Relaxed surfaces of TiPt5Sb (P4/mmm)

Miller indices refer to the conventional cell with roughly a = 4.0 Å, c = 7.6 Å. A slab's termination, or an adsorbate's site, needn't be the most stable one. Unless it was free, the lattice is the bulk crystal's, which may come from another functional.

A (001) slab (10 Pt, 2 Sb and 2 Ti atoms), relaxed in RPBE:
14
Lattice="5.6659 0 0 0 5.6659 0 0 0 22.423" pbc="T T F"
Sb 2.833 0 7.567
Pt 1.382 1.451 9.295
Pt 4.284 1.451 9.295
Pt 1.382 4.215 9.295
Pt 4.284 4.215 9.295
Ti 0 0 11.211
Pt 2.833 0 11.188
Pt 0 2.833 11.235
Ti 2.833 2.833 11.211
Pt 1.451 1.382 13.128
Pt 4.215 1.382 13.128
Pt 1.451 4.284 13.128
Pt 4.215 4.284 13.128
Sb 0 2.833 14.856

A (001) slab with H added as an adsorbate (1 H, 10 Pt, 2 Sb and 2 Ti atoms), relaxed in RPBE with the first 9 atoms held:
15
Lattice="5.6659 0 0 0 5.6659 0 0 0 22.423" pbc="T T F"
Sb 2.833 0 6.317
Pt 1.382 1.451 8.045
Pt 4.284 1.451 8.045
Pt 1.382 4.215 8.045
Pt 4.284 4.215 8.045
Pt 2.833 0 9.938
Ti 0 0 9.961
Pt 0 2.833 9.985
Ti 2.833 2.833 9.961
Pt 1.462 1.395 11.869
Pt 4.243 1.404 11.928
Pt 1.462 4.27 11.869
Pt 4.243 4.262 11.928
H 3.931 0 12.949
Sb 0.069 2.833 13.655

A (001) slab with H added as an adsorbate (1 H, 10 Pt, 2 Sb and 2 Ti atoms), relaxed in RPBE with the first 9 atoms held:
15
Lattice="5.6659 0 0 0 5.6659 0 0 0 22.423" pbc="T T F"
Sb 2.833 0 6.317
Pt 1.382 1.451 8.045
Pt 4.284 1.451 8.045
Pt 1.382 4.215 8.045
Pt 4.284 4.215 8.045
Pt 2.833 0 9.938
Ti 0 0 9.961
Pt 0 2.833 9.985
Ti 2.833 2.833 9.961
Pt 1.446 1.387 11.871
Pt 4.228 1.372 11.887
Pt 1.461 4.27 11.887
Pt 4.239 4.26 11.928
H 3.335 5.164 12.958
Sb 0.033 2.8 13.643

A (001) slab with OH added as an adsorbate (1 H, 1 O, 10 Pt, 2 Sb and 2 Ti atoms), relaxed in RPBE with the first 9 atoms held:
16
Lattice="5.6659 0 0 0 5.6659 0 0 0 22.423" pbc="T T F"
Sb 2.833 0 6.317
Pt 1.382 1.451 8.045
Pt 4.284 1.451 8.045
Pt 1.382 4.215 8.045
Pt 4.284 4.215 8.045
Pt 2.833 0 9.938
Ti 0 0 9.961
Pt 0 2.833 9.985
Ti 2.833 2.833 9.961
Pt 1.466 1.366 11.881
Pt 4.202 1.367 11.874
Pt 1.466 4.297 11.874
Pt 4.201 4.298 11.879
Sb 0.004 2.829 13.514
O 0.103 2.725 15.539
H 5.134 3.356 15.926

A (001) slab with OH added as an adsorbate (1 H, 1 O, 10 Pt, 2 Sb and 2 Ti atoms), relaxed in RPBE with the first 9 atoms held:
16
Lattice="5.6659 0 0 0 5.6659 0 0 0 22.423" pbc="T T F"
Sb 2.833 0 6.317
Pt 1.382 1.451 8.045
Pt 4.284 1.451 8.045
Pt 1.382 4.215 8.045
Pt 4.284 4.215 8.045
Pt 2.833 0 9.938
Ti 0 0 9.961
Pt 0 2.833 9.985
Ti 2.833 2.833 9.961
Pt 1.495 1.391 11.847
Pt 1.495 4.275 11.847
Pt 4.293 1.402 11.928
Pt 4.293 4.264 11.928
O 3.914 0 13.618
Sb 0.167 2.833 13.64
H 2.935 0 13.669

A (001) slab with OH added as an adsorbate (1 H, 1 O, 10 Pt, 2 Sb and 2 Ti atoms), relaxed in RPBE with the first 9 atoms held:
16
Lattice="5.6659 0 0 0 5.6659 0 0 0 22.423" pbc="T T F"
Sb 2.833 0 6.317
Pt 1.382 1.451 8.045
Pt 4.284 1.451 8.045
Pt 1.382 4.215 8.045
Pt 4.284 4.215 8.045
Pt 2.833 0 9.938
Ti 0 0 9.961
Pt 0 2.833 9.985
Ti 2.833 2.833 9.961
Pt 1.447 1.379 11.841
Pt 4.219 1.391 11.873
Pt 1.449 4.27 11.879
Pt 4.23 4.281 11.887
Sb 0.012 2.81 13.672
O 4.249 4.413 14.294
H 3.402 4.002 14.547

A (001) slab (20 Pt, 4 Sb and 4 Ti atoms), relaxed in r2SCAN:
28
Lattice="5.5915 0 0 0 5.5915 0 0 0 29.8997" pbc="T T F"
Sb 2.796 0 7.54
Pt 1.376 1.42 9.293
Pt 4.216 1.42 9.293
Pt 1.376 4.171 9.293
Pt 4.216 4.171 9.293
Ti 0 0 11.095
Ti 2.796 2.796 11.095
Pt 2.796 0 11.215
Pt 0 2.796 11.201
Pt 1.399 1.397 13.108
Pt 4.193 1.397 13.108
Pt 1.399 4.195 13.108
Pt 4.193 4.195 13.108
Sb 0 2.796 14.94
Sb 2.796 0 14.96
Pt 1.397 1.399 16.791
Pt 4.195 1.399 16.791
Pt 1.397 4.193 16.791
Pt 4.195 4.193 16.791
Pt 2.796 0 18.698
Pt 0 2.796 18.685
Ti 0 0 18.805
Ti 2.796 2.796 18.805
Pt 1.42 1.376 20.606
Pt 4.171 1.376 20.606
Pt 1.42 4.216 20.606
Pt 4.171 4.216 20.606
Sb 0 2.796 22.36

A (001) slab with O added as an adsorbate (1 O, 40 Pt, 8 Sb and 8 Ti atoms), relaxed in r2SCAN with the first 30 atoms held:
57
Lattice="5.5915 5.5915 0 -5.5915 5.5915 0 0 0 29.8997" pbc="T T F"
Sb -2.796 5.591 6.29
Sb 2.796 5.591 6.29
Pt -1.376 1.42 8.043
Pt 1.376 1.42 8.043
Pt -1.376 4.171 8.043
Pt 1.376 4.171 8.043
Pt -1.376 7.012 8.043
Pt 1.376 7.012 8.043
Pt -1.376 9.763 8.043
Pt 1.376 9.763 8.043
Ti 0 0 9.845
Ti -2.796 2.796 9.845
Ti 2.796 2.796 9.845
Ti 0 5.591 9.845
Pt 0 2.796 9.951
Pt -2.796 5.591 9.965
Pt 2.796 5.591 9.965
Pt 0 8.387 9.951
Pt -4.193 4.195 11.858
Pt -1.399 4.195 11.858
Pt 1.399 4.195 11.858
Pt 4.193 4.195 11.858
Pt -4.193 6.988 11.858
Pt -1.399 6.988 11.858
Pt 1.399 6.988 11.858
Pt 4.193 6.988 11.858
Sb 0 2.796 13.69
Sb -2.796 5.591 13.71
Sb 2.796 5.591 13.71
Sb 0 8.387 13.69
Pt -1.403 4.194 15.53
Pt 4.189 4.193 15.54
Pt -1.403 6.989 15.53
Pt 4.189 6.99 15.54
Pt 1.383 1.407 15.576
Pt 1.393 4.194 15.558
Pt 1.393 6.989 15.558
Pt 1.383 9.776 15.576
Pt -2.767 5.591 17.433
Pt -0.075 2.849 17.465
Ti 0.034 5.591 17.518
Pt 2.805 5.591 17.454
Ti 5.566 5.591 17.546
Pt -0.075 8.334 17.465
Ti -2.784 2.789 17.554
Ti -2.784 8.394 17.554
Pt -4.183 4.208 19.299
Pt -4.183 6.975 19.299
Pt -1.406 4.204 19.424
Pt 1.442 4.207 19.354
Pt 4.186 4.228 19.379
Pt -1.406 6.979 19.424
Pt 1.442 6.976 19.354
Pt 4.186 6.955 19.379
O -2.022 5.591 20.738
Sb 0.067 2.739 21.134
Sb 0.067 8.444 21.134

A (001) slab with O added as an adsorbate (1 O, 40 Pt, 8 Sb and 8 Ti atoms), relaxed in r2SCAN with the first 30 atoms held:
57
Lattice="5.5915 5.5915 0 -5.5915 5.5915 0 0 0 29.8997" pbc="T T F"
Sb -2.796 5.591 6.29
Sb 2.796 5.591 6.29
Pt -1.376 1.42 8.043
Pt 1.376 1.42 8.043
Pt -1.376 4.171 8.043
Pt 1.376 4.171 8.043
Pt -1.376 7.012 8.043
Pt 1.376 7.012 8.043
Pt -1.376 9.763 8.043
Pt 1.376 9.763 8.043
Ti 0 0 9.845
Ti -2.796 2.796 9.845
Ti 2.796 2.796 9.845
Ti 0 5.591 9.845
Pt 0 2.796 9.951
Pt -2.796 5.591 9.965
Pt 2.796 5.591 9.965
Pt 0 8.387 9.951
Pt -4.193 4.195 11.858
Pt -1.399 4.195 11.858
Pt 1.399 4.195 11.858
Pt 4.193 4.195 11.858
Pt -4.193 6.988 11.858
Pt -1.399 6.988 11.858
Pt 1.399 6.988 11.858
Pt 4.193 6.988 11.858
Sb 0 2.796 13.69
Sb -2.796 5.591 13.71
Sb 2.796 5.591 13.71
Sb 0 8.387 13.69
Pt -1.401 1.402 15.541
Pt -1.401 4.19 15.541
Pt 1.405 4.194 15.536
Pt -4.186 6.989 15.535
Pt 1.395 6.996 15.548
Pt 1.395 9.779 15.548
Pt -1.39 6.985 15.574
Pt -1.39 9.79 15.574
Pt 0.009 2.796 17.418
Ti -2.778 2.795 17.548
Ti -5.549 5.602 17.541
Pt -2.803 5.585 17.456
Ti 0.042 5.581 17.541
Pt 2.787 5.599 17.456
Ti -2.789 8.388 17.544
Pt 0.01 8.387 17.48
Pt -1.386 4.219 19.337
Pt 4.205 6.963 19.338
Pt 1.433 4.192 19.354
Pt 4.175 4.234 19.378
Pt -4.12 4.256 19.368
Pt -1.415 6.949 19.378
Pt 1.472 6.927 19.369
Pt -4.159 6.991 19.354
O 1.284 8.388 20.923
Sb 0 2.796 21.119
Sb -0.664 8.388 21.393

A (001) slab with O added as an adsorbate (1 O, 40 Pt, 8 Sb and 8 Ti atoms), relaxed in r2SCAN with the first 30 atoms held:
57
Lattice="5.5915 5.5915 0 -5.5915 5.5915 0 0 0 29.8997" pbc="T T F"
Sb -2.796 5.591 6.29
Sb 2.796 5.591 6.29
Pt -1.376 1.42 8.043
Pt 1.376 1.42 8.043
Pt -1.376 4.171 8.043
Pt 1.376 4.171 8.043
Pt -1.376 7.012 8.043
Pt 1.376 7.012 8.043
Pt -1.376 9.763 8.043
Pt 1.376 9.763 8.043
Ti 0 0 9.845
Ti -2.796 2.796 9.845
Ti 2.796 2.796 9.845
Ti 0 5.591 9.845
Pt 0 2.796 9.951
Pt -2.796 5.591 9.965
Pt 2.796 5.591 9.965
Pt 0 8.387 9.951
Pt -4.193 4.195 11.858
Pt -1.399 4.195 11.858
Pt 1.399 4.195 11.858
Pt 4.193 4.195 11.858
Pt -4.193 6.988 11.858
Pt -1.399 6.988 11.858
Pt 1.399 6.988 11.858
Pt 4.193 6.988 11.858
Sb 0 2.796 13.69
Sb -2.796 5.591 13.71
Sb 2.796 5.591 13.71
Sb 0 8.387 13.69
Pt -1.399 4.195 15.539
Pt 1.399 4.195 15.539
Pt -4.192 6.988 15.538
Pt 4.192 6.988 15.539
Pt -1.396 9.783 15.55
Pt -1.396 6.991 15.552
Pt 1.396 6.991 15.554
Pt 1.396 9.783 15.552
Pt 0.001 2.795 17.42
Pt -2.797 5.593 17.452
Pt 2.797 5.591 17.452
Pt -0.001 8.389 17.455
Ti 0.001 0.014 17.558
Ti -2.783 2.794 17.558
Ti 2.782 2.794 17.558
Ti 0.001 5.579 17.558
Pt -4.153 4.233 19.356
Pt -1.412 4.208 19.362
Pt 1.412 4.208 19.363
Pt 4.153 4.234 19.357
Pt -1.438 6.949 19.356
Pt 1.438 6.95 19.355
Pt -4.179 6.975 19.365
Pt 4.179 6.975 19.363
Sb -0.001 2.796 21.134
Sb 0.002 8.386 21.064
O -0.001 8.388 22.886

A (001) slab with O2H added as an adsorbate (1 H, 2 O, 40 Pt, 8 Sb and 8 Ti atoms), relaxed in r2SCAN with the first 30 atoms held:
59
Lattice="5.5915 5.5915 0 -5.5915 5.5915 0 0 0 29.8997" pbc="T T F"
Sb -2.796 5.591 6.29
Sb 2.796 5.591 6.29
Pt -1.376 1.42 8.043
Pt 1.376 1.42 8.043
Pt -1.376 4.171 8.043
Pt 1.376 4.171 8.043
Pt -1.376 7.012 8.043
Pt 1.376 7.012 8.043
Pt -1.376 9.763 8.043
Pt 1.376 9.763 8.043
Ti 0 0 9.845
Ti -2.796 2.796 9.845
Ti 2.796 2.796 9.845
Ti 0 5.591 9.845
Pt 0 2.796 9.951
Pt -2.796 5.591 9.965
Pt 2.796 5.591 9.965
Pt 0 8.387 9.951
Pt -4.193 4.195 11.858
Pt -1.399 4.195 11.858
Pt 1.399 4.195 11.858
Pt 4.193 4.195 11.858
Pt -4.193 6.988 11.858
Pt -1.399 6.988 11.858
Pt 1.399 6.988 11.858
Pt 4.193 6.988 11.858
Sb 0 2.796 13.69
Sb -2.796 5.591 13.71
Sb 2.796 5.591 13.71
Sb 0 8.387 13.69
Pt -1.395 4.193 15.537
Pt 4.196 4.198 15.518
Pt -1.395 6.99 15.537
Pt 4.196 6.985 15.518
Pt -4.194 4.197 15.554
Pt 1.394 4.184 15.59
Pt -4.194 6.986 15.554
Pt 1.394 6.999 15.59
Pt -0.056 2.74 17.454
Pt -2.773 5.591 17.452
Ti -0.011 5.591 17.539
Pt 2.865 5.591 17.45
Pt -0.056 8.443 17.454
Ti -2.764 2.805 17.555
Ti -5.562 5.591 17.553
Ti -2.764 8.378 17.555
Pt 1.43 4.22 19.296
Pt 1.43 6.963 19.296
Pt -1.382 1.431 19.433
Pt -4.137 4.204 19.351
Pt -1.385 4.245 19.377
Pt -1.385 6.938 19.377
Pt -4.137 6.979 19.351
Pt -1.382 9.752 19.433
Sb 0.101 2.872 21.133
O 4.099 5.591 21.086
Sb 0.101 8.311 21.133
H 2.215 5.591 21.3
O 2.962 5.591 21.942

A (001) slab with O2H added as an adsorbate (1 H, 2 O, 40 Pt, 8 Sb and 8 Ti atoms), relaxed in r2SCAN with the first 30 atoms held:
59
Lattice="5.5915 5.5915 0 -5.5915 5.5915 0 0 0 29.8997" pbc="T T F"
Sb -2.796 5.591 6.29
Sb 2.796 5.591 6.29
Pt -1.376 1.42 8.043
Pt 1.376 1.42 8.043
Pt -1.376 4.171 8.043
Pt 1.376 4.171 8.043
Pt -1.376 7.012 8.043
Pt 1.376 7.012 8.043
Pt -1.376 9.763 8.043
Pt 1.376 9.763 8.043
Ti 0 0 9.845
Ti -2.796 2.796 9.845
Ti 2.796 2.796 9.845
Ti 0 5.591 9.845
Pt 0 2.796 9.951
Pt -2.796 5.591 9.965
Pt 2.796 5.591 9.965
Pt 0 8.387 9.951
Pt -4.193 4.195 11.858
Pt -1.399 4.195 11.858
Pt 1.399 4.195 11.858
Pt 4.193 4.195 11.858
Pt -4.193 6.988 11.858
Pt -1.399 6.988 11.858
Pt 1.399 6.988 11.858
Pt 4.193 6.988 11.858
Sb 0 2.796 13.69
Sb -2.796 5.591 13.71
Sb 2.796 5.591 13.71
Sb 0 8.387 13.69
Pt -1.395 1.401 15.542
Pt 1.399 1.4 15.54
Pt -4.19 4.195 15.536
Pt -1.394 4.194 15.54
Pt 1.4 4.195 15.54
Pt 1.401 6.992 15.546
Pt -1.394 9.788 15.549
Pt -1.394 6.992 15.557
Pt 0.006 2.799 17.428
Pt 0.015 8.399 17.442
Pt -2.794 5.59 17.45
Pt 2.801 5.595 17.456
Ti -2.789 2.801 17.561
Ti 2.793 2.806 17.558
Ti -5.581 5.598 17.56
Ti 0.016 5.587 17.558
Pt -1.426 6.959 19.343
Pt -4.15 4.241 19.353
Pt -1.404 4.221 19.363
Pt 1.421 4.211 19.372
Pt 4.152 4.224 19.363
Pt 1.428 6.945 19.364
Pt -4.163 6.981 19.365
Pt 4.182 6.975 19.356
Sb 0.009 2.798 21.128
Sb -0.022 8.38 21.059
H -2.284 6.727 22.364
O -2.208 7.61 22.764
O -0.791 7.772 22.881

A (001) slab (10 Pt, 2 Sb and 2 Ti atoms), relaxed in r2SCAN with the first 7 atoms held:
14
Lattice="3.9538 0 0 0 3.9538 0 0 0 28.0184" pbc="T T F"
Ti 0 0 11.15
Pt 1.977 1.977 11.15
Pt 1.977 0 13.069
Pt 0 1.977 13.069
Sb 1.977 1.977 14.95
Pt 1.977 0 16.831
Pt 0 1.977 16.831
Sb 1.977 1.977 7.42
Pt 1.977 0 9.23
Pt 0 1.977 9.23
Pt 1.977 1.977 18.743
Ti 0 0 18.839
Pt 1.977 0 20.581
Pt 0 1.977 20.581
